Relaxed surfaces of MnRuTe4 (P2/m)

Miller indices refer to the conventional cell with roughly a = 5.5 Å, b = 4.1 Å, c = 6.7 Å, beta = 89.0°. A slab's termination, or an adsorbate's site, needn't be the most stable one. Unless it was free, the lattice is the bulk crystal's, which may come from another functional.

A (110) slab (8 Mn, 8 Ru and 32 Te atoms), relaxed in r2SCAN:
48
Lattice="6.8773 0 0 0.2288 13.4131 0 0 0 25.7403" pbc="T T F"
Te 5.094 5.797 7.151
Te 5.208 12.504 7.151
Te 1.453 4.197 7.274
Te 1.568 10.904 7.274
Ru 5.908 3.475 8.086
Mn 2.613 6.63 8.067
Ru 6.022 10.181 8.086
Mn 2.727 13.337 8.067
Te 6.766 0.993 8.42
Te 6.88 7.7 8.42
Te 3.432 2.632 8.634
Te 3.547 9.339 8.634
Te 5.919 4.198 10.496
Te 6.034 10.904 10.496
Te 2.642 5.804 10.664
Te 2.756 12.51 10.664
Mn 0.004 0.074 11.168
Ru 3.518 3.384 11.246
Mn 0.118 6.781 11.168
Ru 3.633 10.09 11.246
Te 4.401 0.987 11.904
Te 1.041 2.593 11.932
Te 4.516 7.694 11.904
Te 1.155 9.299 11.932
Te 3.533 4.155 13.808
Te 0.173 5.761 13.836
Te 3.647 10.862 13.808
Te 0.287 12.467 13.836
Ru 1.055 3.364 14.494
Ru 1.17 10.07 14.494
Mn 4.57 6.674 14.572
Mn 4.684 13.38 14.572
Te 1.932 0.944 15.076
Te 2.046 7.65 15.076
Te 5.532 2.55 15.244
Te 5.646 9.257 15.244
Te 1.141 4.116 17.107
Te 1.256 10.822 17.107
Te 4.685 5.755 17.32
Te 4.8 12.461 17.32
Mn 1.961 0.118 17.673
Ru 5.543 3.273 17.654
Mn 2.075 6.824 17.673
Ru 5.657 9.98 17.654
Te 3.12 2.551 18.466
Te 3.235 9.257 18.466
Te 6.357 0.951 18.589
Te 6.471 7.657 18.589

A (100) slab (4 Mn, 4 Ru and 16 Te atoms), relaxed in r2SCAN:
24
Lattice="4.0778 0 0 0 13.4151 0 0 0 25.4933" pbc="T T F"
Te 2.039 1.169 8.214
Te 0 3.975 8.375
Te 0 10.736 8.501
Te 2.039 7.533 8.899
Mn 0 13.33 9.5
Ru 2.039 3.278 9.942
Ru 2.039 9.799 10.09
Te 2.039 5.65 11.031
Te 2.039 12.284 11.112
Te 0 2.366 11.432
Te 0 9.075 11.576
Mn 0 6.511 12.755
Mn 0 13.32 12.788
Te 0 10.756 13.965
Te 0 4.051 14.112
Te 2.039 7.549 14.429
Te 2.039 0.766 14.512
Ru 2.039 10.032 15.451
Ru 2.039 3.138 15.604
Mn 0 6.501 16.04
Te 2.039 12.298 16.644
Te 0 9.095 17.04
Te 0 2.441 17.169
Te 2.039 5.25 17.327

A (112) slab (10 Mn, 10 Ru and 40 Te atoms), relaxed in r2SCAN:
60
Lattice="6.8773 0 0 3.023 18.6549 0 0 0 26.2787" pbc="T T F"
Te 4.72 7.034 7.261
Te 2.793 16.361 7.261
Te 1.416 8.102 8.385
Te 6.366 17.43 8.385
Te 1.396 0.865 8.564
Ru 3.914 9.101 8.625
Te 6.346 10.192 8.564
Ru 8.864 18.428 8.625
Mn 4.614 4.814 8.684
Mn 2.687 14.142 8.684
Te 2.024 4.741 9.346
Te 6.974 14.068 9.346
Te 4.951 2.118 9.487
Te 3.024 11.446 9.487
Mn 2.431 2.358 10.69
Mn 7.381 11.685 10.69
Te 5.907 5.913 10.818
Ru 1.475 6.96 10.838
Te 3.98 15.241 10.818
Ru 6.425 16.287 10.838
Te 3.88 7.984 10.874
Te 8.83 17.312 10.873
Te 6.77 2.506 11.871
Te 4.843 11.834 11.871
Te 7.532 9.164 11.989
Te 5.605 18.491 11.989
Mn 0 0 13.139
Te 3.443 3.596 13.079
Ru 5.914 4.664 13.139
Mn 4.95 9.327 13.139
Te 8.394 12.924 13.079
Ru 3.987 13.991 13.139
Te 1.507 5.731 13.2
Te 6.457 15.059 13.2
Te 4.295 0.164 14.29
Te 2.368 9.491 14.29
Te 5.057 6.821 14.407
Te 3.13 16.149 14.408
Te 1.07 1.343 15.405
Ru 3.475 2.367 15.441
Te 6.02 10.671 15.405
Ru 8.425 11.695 15.441
Te 5.92 3.414 15.46
Te 3.993 12.742 15.46
Mn 2.519 6.97 15.588
Mn 7.469 16.297 15.588
Te 6.876 7.209 16.792
Te 4.949 16.537 16.792
Te 2.926 4.586 16.933
Te 7.877 13.914 16.933
Mn 7.213 4.513 17.595
Mn 5.286 13.841 17.595
Ru 1.036 0.227 17.654
Te 3.554 8.462 17.714
Ru 5.986 9.554 17.654
Te 8.504 17.79 17.714
Te 3.534 1.225 17.893
Te 8.484 10.553 17.893
Te 7.107 2.294 19.018
Te 5.18 11.621 19.018

A (20-3) slab (12 Mn, 12 Ru and 48 Te atoms, net moment 3.2 μB), relaxed in r2SCAN:
72
Lattice="8.1556 0 0 0 21.5736 0 0 0 24.789" pbc="T T F"
Te 2.04 9.346 7.464
Te 6.116 9.346 7.464
Te 4.078 6.148 7.775
Te 0 6.212 7.754
Te 0 2.872 7.882
Te 4.078 2.817 8.322
Ru 2.04 4.585 8.298
Ru 6.115 4.585 8.298
Te 1.999 17.883 8.681
Te 6.157 17.883 8.681
Te 2.236 20.693 8.803
Te 5.92 20.693 8.803
Mn 0 0.475 9.137
Mn 0 8.697 9.056
Mn 4.078 8.7 9.065
Te 0 14.539 9.369
Te 4.078 14.533 9.365
Ru 2.042 12.954 10.063
Ru 6.114 12.954 10.063
Te 0 11.249 10.237
Te 4.078 11.257 10.242
Mn 0 17.157 10.447
Mn 4.078 17.159 10.404
Te 2.034 5.037 10.717
Te 6.122 5.037 10.717
Te 2.018 8.089 10.797
Te 6.137 8.089 10.797
Te 4.078 1.602 11.023
Te 0 1.652 11.36
Ru 2.032 21.401 11.387
Ru 6.123 21.401 11.387
Te 0 19.719 11.738
Te 4.078 19.728 11.737
Mn 4.078 4.173 12.345
Te 2.044 16.514 12.331
Te 6.112 16.514 12.331
Mn 0 4.388 12.444
Te 2.034 13.62 12.458
Te 6.121 13.62 12.458
Te 0 10.406 13.052
Te 4.078 10.416 13.051
Te 4.078 6.909 13.429
Ru 2.046 8.733 13.402
Ru 6.11 8.733 13.402
Te 0 6.959 13.766
Te 2.06 0.472 13.992
Te 6.096 0.472 13.992
Te 2.044 3.524 14.072
Te 6.112 3.524 14.072
Mn 4.078 12.977 14.342
Mn 0 12.975 14.385
Te 0 18.877 14.547
Te 4.078 18.885 14.552
Ru 2.036 17.18 14.726
Ru 6.119 17.18 14.726
Te 0 15.601 15.424
Te 4.078 15.595 15.42
Mn 4.078 8.086 15.652
Mn 0 21.434 15.724
Mn 4.078 21.437 15.733
Te 1.842 9.442 15.986
Te 6.314 9.442 15.986
Te 2.079 12.251 16.108
Te 6.076 12.251 16.108
Ru 2.038 3.975 16.491
Ru 6.118 3.975 16.491
Te 0 5.743 16.467
Te 4.078 5.689 16.907
Te 4.078 2.349 17.035
Te 0 2.413 17.014
Te 2.038 20.788 17.325
Te 6.118 20.788 17.325

A (001) slab (2 Mn, 2 Ru and 8 Te atoms, net moment 0.5 μB), relaxed in r2SCAN with the first 6 atoms held:
12
Lattice="4.0778 0 0 0 5.5379 0 0 0 26.2198" pbc="T T F"
Te 2.039 1.608 10.41
Mn 0 0 11.357
Te 2.039 3.93 12.304
Te 0 1.294 13.916
Ru 2.039 2.84 14.71
Te 0 4.386 15.503
Te 0 1.297 7.221
Ru 2.039 2.688 8.148
Te 0 4.313 8.744
Te 2.039 1.813 17.186
Mn 0 0.161 17.92
Te 2.039 4.439 19.123

A (101) slab (6 Mn, 6 Ru and 24 Te atoms), relaxed in r2SCAN:
36
Lattice="4.0778 0 0 0 17.2147 0 0 0 26.4533" pbc="T T F"
Te 0 0.407 7.292
Te 0 9.014 7.292
Te 2.039 3.443 8.093
Te 2.039 12.05 8.093
Ru 2.039 0.902 8.931
Ru 2.039 9.51 8.931
Mn 0 5.017 9.022
Mn 0 13.624 9.022
Te 2.039 6.864 9.464
Te 2.039 15.472 9.464
Te 0 1.196 10.644
Te 0 9.803 10.644
Te 0 3.923 11.563
Te 0 12.531 11.563
Te 2.039 6.853 12.51
Te 2.039 15.46 12.51
Mn 0 0 13.227
Ru 2.039 4.304 13.227
Mn 0 8.607 13.227
Ru 2.039 12.911 13.227
Te 2.039 1.754 13.943
Te 2.039 10.362 13.943
Te 0 4.684 14.891
Te 0 13.291 14.891
Te 0 7.411 15.809
Te 0 16.019 15.809
Te 2.039 1.743 16.989
Te 2.039 10.35 16.989
Mn 0 3.59 17.431
Mn 0 12.198 17.431
Ru 2.039 7.705 17.522
Ru 2.039 16.312 17.522
Te 2.039 5.165 18.361
Te 2.039 13.772 18.361
Te 0 8.2 19.162
Te 0 16.808 19.162

A (11-3) slab (12 Mn, 12 Ru and 48 Te atoms), relaxed in r2SCAN:
72
Lattice="6.8773 0 0 -0.524 23.9731 0 0 0 26.2423" pbc="T T F"
Te 6.266 22.288 7.067
Te 0.145 14.105 7.838
Te 4.502 20.209 7.814
Te 0.185 2.638 7.885
Mn 1.853 21.229 7.912
Te 4.229 12.935 8.819
Ru 0.51 16.426 8.804
Te 4.391 1.272 8.857
Ru 0.29 4.819 9.211
Te 0.818 19.033 9.205
Mn 6.812 0.105 9.322
Te 1.121 7.242 9.312
Te 4.977 16.856 9.467
Mn -0.202 12.006 9.572
Te 4.724 4.937 9.676
Te 2.255 10.879 9.712
Te 1.988 23.146 9.816
Ru 5.253 19.394 10.314
Ru 5.679 7.184 10.526
Te 1.584 15.687 10.913
Te 5.598 9.861 11.048
Te 5.307 21.975 11.038
Te 1.663 3.795 11.058
Mn 4.186 14.622 11.089
Mn 4.345 2.674 11.306
Te 2.808 19.564 11.304
Te 3.133 7.535 11.446
Te 0.032 1.591 11.816
Te -0.219 13.565 11.794
Ru 3.134 10.116 12.147
Ru 2.861 22.124 12.13
Te 6.139 18.582 12.659
Te 6.417 6.524 12.868
Te 3.136 12.654 12.981
Mn 1.756 17.451 13.01
Te 3.419 0.662 13.05
Mn 2.068 5.426 13.231
Te 0.405 22.215 13.191
Te 0.688 10.224 13.261
Te 4.284 16.354 13.373
Te 4.563 4.296 13.583
Ru 0.963 0.754 14.111
Ru 0.69 12.761 14.094
Te 4.043 9.312 14.448
Te 3.792 21.287 14.425
Te 0.691 15.342 14.796
Te 1.016 3.314 14.938
Mn 6.356 20.204 14.935
Te 5.394 0.903 15.204
Mn 6.515 8.255 15.152
Te 5.104 13.017 15.193
Te 2.161 19.083 15.183
Te 2.24 7.19 15.329
Ru 5.022 15.693 15.715
Ru 5.448 3.483 15.927
Te 1.311 23.705 16.426
Te 1.569 11.998 16.529
Te 5.977 17.94 16.565
Mn 4.026 10.872 16.669
Te 5.724 6.021 16.774
Te 2.703 15.635 16.929
Mn 3.889 22.773 16.92
Te 3.006 3.844 17.036
Ru 3.534 18.059 17.03
Ru 3.314 6.451 17.438
Te 6.472 9.942 17.422
Te 6.309 21.605 17.384
Mn 1.97 1.648 18.33
Te 6.199 2.668 18.427
Te 3.679 8.772 18.403
Te 3.638 20.24 18.356
Te 4.435 0.589 19.175

A (21-2) slab (12 Mn, 12 Ru and 48 Te atoms), relaxed in r2SCAN:
72
Lattice="9.8581 0 0 -3.4766 16.377 0 0 0 25.6762" pbc="T T F"
Te 4.351 13.823 6.981
Te -0.659 15.54 7.757
Te 2.003 5.938 7.966
Te 5.747 7.548 7.965
Mn 6.477 15.042 8.144
Te 3.783 1.81 8.183
Te 7.119 4.1 8.246
Te 7.093 9.97 8.198
Te 0.222 12.105 8.289
Ru -0.24 4.947 8.52
Ru 2.516 13.198 8.563
Mn 6.384 1.582 9.143
Mn -0.208 9.528 9.231
Te 2.411 8.635 9.506
Te 8.942 0.638 9.671
Te -1.041 6.904 9.826
Te 2.231 15.251 9.908
Ru -0.125 14.147 10.031
Ru 6.344 6.098 10.059
Te 0.47 3.315 10.249
Te 3.549 11.548 10.196
Te -2.79 13.478 10.248
Te 3.782 5.323 10.274
Mn 3.119 2.575 10.822
Mn 6.285 10.817 10.768
Te 5.536 8.116 11.54
Te -1.087 16.226 11.496
Te -0.964 10.203 11.75
Te 5.677 2.062 11.765
Ru 2.984 7.357 11.838
Ru 6.202 15.534 11.841
Te 6.969 4.625 12.191
Te 0.371 12.769 12.194
Te 0.45 6.66 12.335
Te 3.661 14.851 12.366
Mn -0.293 3.962 12.849
Mn 2.954 12.116 12.816
Te 8.858 1.226 13.299
Te 2.211 9.417 13.329
Te 2.29 3.309 13.47
Te 5.55 11.452 13.473
Ru 6.317 0.544 13.824
Ru -0.323 8.721 13.826
Te 3.624 5.874 13.914
Te 6.842 14.016 13.899
Te 6.983 7.961 14.124
Te 0.271 16.228 14.169
Mn -0.458 13.502 14.842
Mn 6.234 5.26 14.896
Te 5.451 2.599 15.416
Te -1.121 10.754 15.391
Te 2.191 12.762 15.415
Te -0.888 4.529 15.469
Ru 2.786 1.93 15.633
Ru 6.175 9.98 15.605
Te 0.43 0.827 15.756
Te 3.702 9.173 15.838
Te 3.577 15.44 15.993
Te 0.25 7.443 16.158
Mn 2.869 6.55 16.433
Mn 6.135 14.495 16.522
Ru 0.145 2.88 17.101
Ru 2.9 11.13 17.144
Te 2.439 3.973 17.376
Te 5.4 11.977 17.418
Mn 6.041 1.035 17.52
Te 5.425 6.108 17.466
Te -1.123 14.267 17.481
Te 6.772 8.529 17.699
Te 0.658 10.14 17.699
Te 3.319 0.538 17.908
Te 8.168 2.253 18.683

A (111) slab (8 Mn, 8 Ru and 32 Te atoms, net moment 0.9 μB), relaxed in r2SCAN:
48
Lattice="6.8773 0 0 -1.8127 14.8603 0 0 0 27.1802" pbc="T T F"
Te -0.158 1.98 7.265
Te 1.506 5.391 7.556
Ru 5.931 4.382 7.987
Te 5.051 6.848 8.027
Te 3.455 3.348 8.058
Mn 2.599 7.31 9.199
Mn 6.653 0.342 9.308
Te 4.072 0.448 10.009
Te -0.025 8.058 9.976
Te 1.539 11.441 10.348
Te 5.914 4.007 10.453
Ru -0.85 10.445 10.715
Ru 3.508 2.998 10.752
Te 3.529 9.456 10.822
Te 5.178 12.942 10.97
Te 1.062 1.995 11.069
Te 2.674 5.42 11.177
Mn 2.617 13.453 12.012
Mn 0.121 6.088 12.074
Te 4.464 6.587 13.102
Te 0.1 13.977 13.147
Te -0.848 10.094 13.228
Te 3.555 2.567 13.37
Ru 3.621 9.054 13.503
Ru 1.067 1.564 13.677
Te 1.133 8.052 13.81
Te 5.536 0.524 13.953
Te 2.776 11.502 14.033
Te 0.225 4.032 14.078
Mn 4.567 4.531 15.106
Mn 0.259 12.026 15.169
Te 2.015 5.198 16.004
Te 3.626 8.624 16.111
Te 4.575 12.537 16.21
Te 1.159 1.163 16.358
Ru 1.18 7.62 16.429
Ru 5.538 0.174 16.465
Te 5.651 6.612 16.727
Te 1.336 14.038 16.832
Te 4.713 2.561 17.205
Te 0.616 10.171 17.171
Mn 4.912 10.276 17.872
Mn 2.089 3.309 17.981
Te 1.233 7.271 19.122
Te -0.363 3.77 19.153
Ru 5.634 6.236 19.193
Te 3.182 5.228 19.625
Te 4.846 8.638 19.915

A (20-1) slab (12 Mn, 12 Ru and 48 Te atoms, net moment 2 μB), relaxed in r2SCAN:
72
Lattice="4.0778 0 0 0 29.2424 0 0 0 29.6598" pbc="T T F"
Te 0 19.759 7.248
Te 0 4.952 7.269
Te 2.039 14.253 8.042
Te 2.039 29.173 8.121
Ru 2.039 18.571 8.574
Ru 2.039 4.202 8.693
Te 2.039 23.653 8.708
Mn 0 21.878 9.005
Te 2.039 8.629 9.109
Te 0 17.224 9.554
Te 0 11.639 9.708
Te 0 26.488 9.744
Mn 0 0.003 9.844
Te 0 2.807 9.759
Mn 0 14.423 9.76
Te 2.039 20.393 10.305
Te 2.039 6.082 10.377
Ru 2.039 25.209 10.971
Ru 2.039 10.396 11.055
Te 2.039 14.76 11.606
Te 2.039 0.243 11.707
Te 0 23.746 11.915
Te 0 9.088 12.122
Mn 0 20.779 12.234
Mn 0 6.244 12.342
Te 0 17.882 12.429
Te 0 3.365 12.597
Te 2.039 12.19 12.93
Te 2.039 26.857 12.94
Ru 2.039 16.56 13.535
Ru 2.039 2.002 13.678
Te 2.039 21.043 14.031
Te 2.039 6.469 14.175
Te 0 15.239 14.672
Te 0 0.666 14.807
Mn 0 12.416 14.83
Mn 0 27.037 14.83
Te 0 24.166 14.853
Te 0 9.593 14.988
Te 2.039 18.363 15.485
Te 2.039 3.789 15.629
Ru 2.039 22.83 15.982
Ru 2.039 8.272 16.125
Te 2.039 12.642 16.73
Te 2.039 27.218 16.719
Te 0 21.467 17.063
Te 0 6.95 17.231
Mn 0 18.588 17.317
Mn 0 4.053 17.426
Te 0 15.744 17.538
Te 0 1.086 17.745
Te 2.039 24.589 17.953
Te 2.039 10.072 18.054
Ru 2.039 14.436 18.605
Ru 2.039 28.866 18.689
Te 2.039 18.75 19.282
Te 2.039 4.439 19.355
Mn 0 24.829 19.816
Mn 0 10.409 19.9
Te 0 22.025 19.9
Te 0 27.587 19.916
Te 0 13.193 19.952
Te 0 7.608 20.105
Te 2.039 16.203 20.551
Mn 0 2.954 20.655
Te 2.039 1.179 20.952
Ru 2.039 20.63 20.966
Ru 2.039 6.262 21.086
Te 2.039 24.902 21.539
Te 2.039 10.58 21.617
Te 0 5.073 22.412
Te 0 19.88 22.391

A (10-1) slab (6 Mn, 6 Ru and 24 Te atoms), relaxed in r2SCAN:
36
Lattice="4.0778 0 0 0 17.5764 0 0 0 26.5502" pbc="T T F"
Te 2.039 0.201 7.337
Te 2.039 8.989 7.337
Te 0 5.895 8.374
Te 0 14.684 8.374
Mn 0 8.713 9.028
Mn 0 17.501 9.028
Ru 2.039 4.463 9.244
Ru 2.039 13.251 9.244
Te 0 2.751 9.669
Te 0 11.539 9.669
Te 2.039 8.492 10.863
Te 2.039 17.28 10.863
Te 2.039 5.551 11.473
Te 2.039 14.339 11.473
Te 0 2.431 12.62
Te 0 11.22 12.62
Ru 2.039 0.815 13.275
Mn 0 5.209 13.275
Ru 2.039 9.603 13.275
Mn 0 13.997 13.275
Te 0 7.987 13.93
Te 0 16.775 13.93
Te 2.039 4.867 15.078
Te 2.039 13.655 15.078
Te 2.039 1.926 15.687
Te 2.039 10.714 15.687
Te 0 7.667 16.881
Te 0 16.455 16.881
Ru 2.039 5.955 17.306
Ru 2.039 14.744 17.306
Mn 0 1.705 17.522
Mn 0 10.493 17.522
Te 0 4.523 18.177
Te 0 13.311 18.177
Te 2.039 1.429 19.214
Te 2.039 10.217 19.214

A (21-1) slab (10 Mn, 10 Ru and 40 Te atoms), relaxed in r2SCAN:
60
Lattice="9.8581 0 0 3.2706 14.2507 0 0 0 24.0324" pbc="T T F"
Te 7.36 6.711 7.037
Te 4.066 13.836 7.037
Te 4.087 2.13 7.633
Te 10.651 9.256 7.633
Te 8.976 3.979 7.666
Te 5.682 11.104 7.666
Mn 9.945 6.561 7.886
Mn 6.651 13.687 7.886
Ru 6.598 2.932 7.981
Ru 3.305 10.057 7.981
Te 2.696 5.603 8.089
Te 9.26 12.728 8.089
Te 7.182 0.847 9.262
Te 3.888 7.972 9.262
Mn 0.077 0.043 9.638
Mn 6.641 7.169 9.638
Te 5.768 4.388 9.83
Te 12.333 11.513 9.83
Te 0.697 2.837 9.887
Ru 3.26 3.615 9.853
Te 7.261 9.963 9.887
Ru 9.824 10.741 9.853
Te 9.204 6.391 10.496
Te 5.91 13.516 10.496
Te 3.834 1.635 11.552
Te 10.398 8.76 11.552
Te 2.441 5.148 11.827
Te 9.005 12.273 11.827
Mn 6.485 0.774 12.016
Ru 9.767 4.337 12.016
Mn 3.191 7.9 12.016
Ru 6.473 11.462 12.016
Te 7.235 3.526 12.206
Te 3.941 10.651 12.206
Te 5.842 7.039 12.481
Te 12.406 14.164 12.481
Te 10.33 2.283 13.536
Te 7.036 9.408 13.536
Te 8.979 5.836 14.146
Te 5.685 12.962 14.146
Te 3.907 4.286 14.202
Ru 6.415 5.058 14.18
Te 10.471 11.412 14.202
Ru 3.122 12.184 14.18
Mn 3.034 1.505 14.394
Mn 9.598 8.63 14.394
Te 5.787 0.702 14.77
Te 2.493 7.827 14.77
Te 6.98 3.071 15.943
Te 3.686 10.196 15.943
Mn 9.588 2.113 16.147
Ru 3.077 5.742 16.051
Mn 6.295 9.238 16.147
Ru 9.641 12.868 16.051
Te 10.558 4.695 16.367
Te 5.589 6.544 16.4
Te 7.264 11.82 16.367
Te 12.153 13.669 16.4
Te 2.315 1.963 16.996
Te 8.879 9.088 16.996
